Relaxed crystal structures

LiFe2Rh3O8 (R3m), relaxed in r2SCAN+U:
{"group": "R3m", "cell": {"a": 6.049, "c": 14.317}, "sites": [["Li", "3a", 0, 0, 0], ["Fe", "3a", 0, 0, 0.2424], ["Fe", "3a", 0, 0, 0.6231], ["Rh", "9b", 0.1689, 0.8311, 0.454], ["O", "3a", 0, 0, 0.3783], ["O", "3a", 0, 0, 0.8598], ["O", "9b", 0.1522, 0.8478, 0.7077], ["O", "9b", 0.1748, 0.8252, 0.2037]]}

Fe6Ti4O15 (P-1), relaxed in r2SCAN+U:
{"group": "P-1", "cell": {"a": 5.075, "b": 5.098, "c": 23.6, "alpha": 88.93, "beta": 83.98, "gamma": 60.22}, "sites": [["Fe", "2i", 0.0513, 0.2366, 0.1885], ["Fe", "2i", 0.1582, 0.6715, 0.5114], ["Fe", "2i", 0.1627, 0.1695, 0.0133], ["Fe", "2i", 0.2512, 0.6245, 0.3898], ["Fe", "2i", 0.3747, 0.5813, 0.2145], ["Fe", "2i", 0.4485, 0.0138, 0.5821], ["Ti", "2i", 0.028, 0.724, 0.6855], ["Ti", "2i", 0.235, 0.1193, 0.887], ["Ti", "2i", 0.3459, 0.0628, 0.7104], ["Ti", "2i", 0.4517, 0.5332, 0.0885], ["O", "2i", 0.0159, 0.027, 0.7459], ["O", "2i", 0.0872, 0.3663, 0.6513], ["O", "2i", 0.0963, 0.5745, 0.1494], ["O", "2i", 0.1145, 0.0323, 0.5483], ["O", "2i", 0.12, 0.8387, 0.0539], ["O", "2i", 0.2004, 0.3391, 0.4526], ["O", "2i", 0.2201, 0.4292, 0.9473], ["O", "2i", 0.2943, 0.42, 0.7442], ["O", "2i", 0.2954, 0.7638, 0.8527], ["O", "2i", 0.3037, 0.9784, 0.35], ["O", "2i", 0.3234, 0.2359, 0.2551], ["O", "2i", 0.3561, 0.7649, 0.6511], ["O", "2i", 0.4363, 0.8463, 0.1472], ["O", "2i", 0.4895, 0.3483, 0.5501], ["O", "2i", 0.492, 0.8206, 0.9456]]}

Ca2FeIrO6 (P21/c), relaxed in r2SCAN+U:
{"group": "P2_1/c", "cell": {"a": 5.367, "b": 5.506, "c": 9.41, "beta": 125.14}, "sites": [["Ca", "4e", 0.2594, 0.0543, 0.7477], ["Fe", "2a", 0, 0, 0], ["Ir", "2d", 0.5, 0, 0.5], ["O", "4e", 0.1614, 0.0254, 0.2498], ["O", "4e", 0.2492, 0.7035, 0.0475], ["O", "4e", 0.3536, 0.2107, 0.045]]}

Ca2FeIrO6 (P21/c), relaxed in r2SCANh:
{"group": "P2_1/c", "cell": {"a": 5.356, "b": 5.482, "c": 9.395, "beta": 125.21}, "sites": [["Ca", "4e", 0.2584, 0.0526, 0.7474], ["Fe", "2a", 0, 0, 0], ["Ir", "2d", 0.5, 0, 0.5], ["O", "4e", 0.1628, 0.0252, 0.2492], ["O", "4e", 0.2491, 0.7052, 0.0471], ["O", "4e", 0.3525, 0.2127, 0.0437]]}
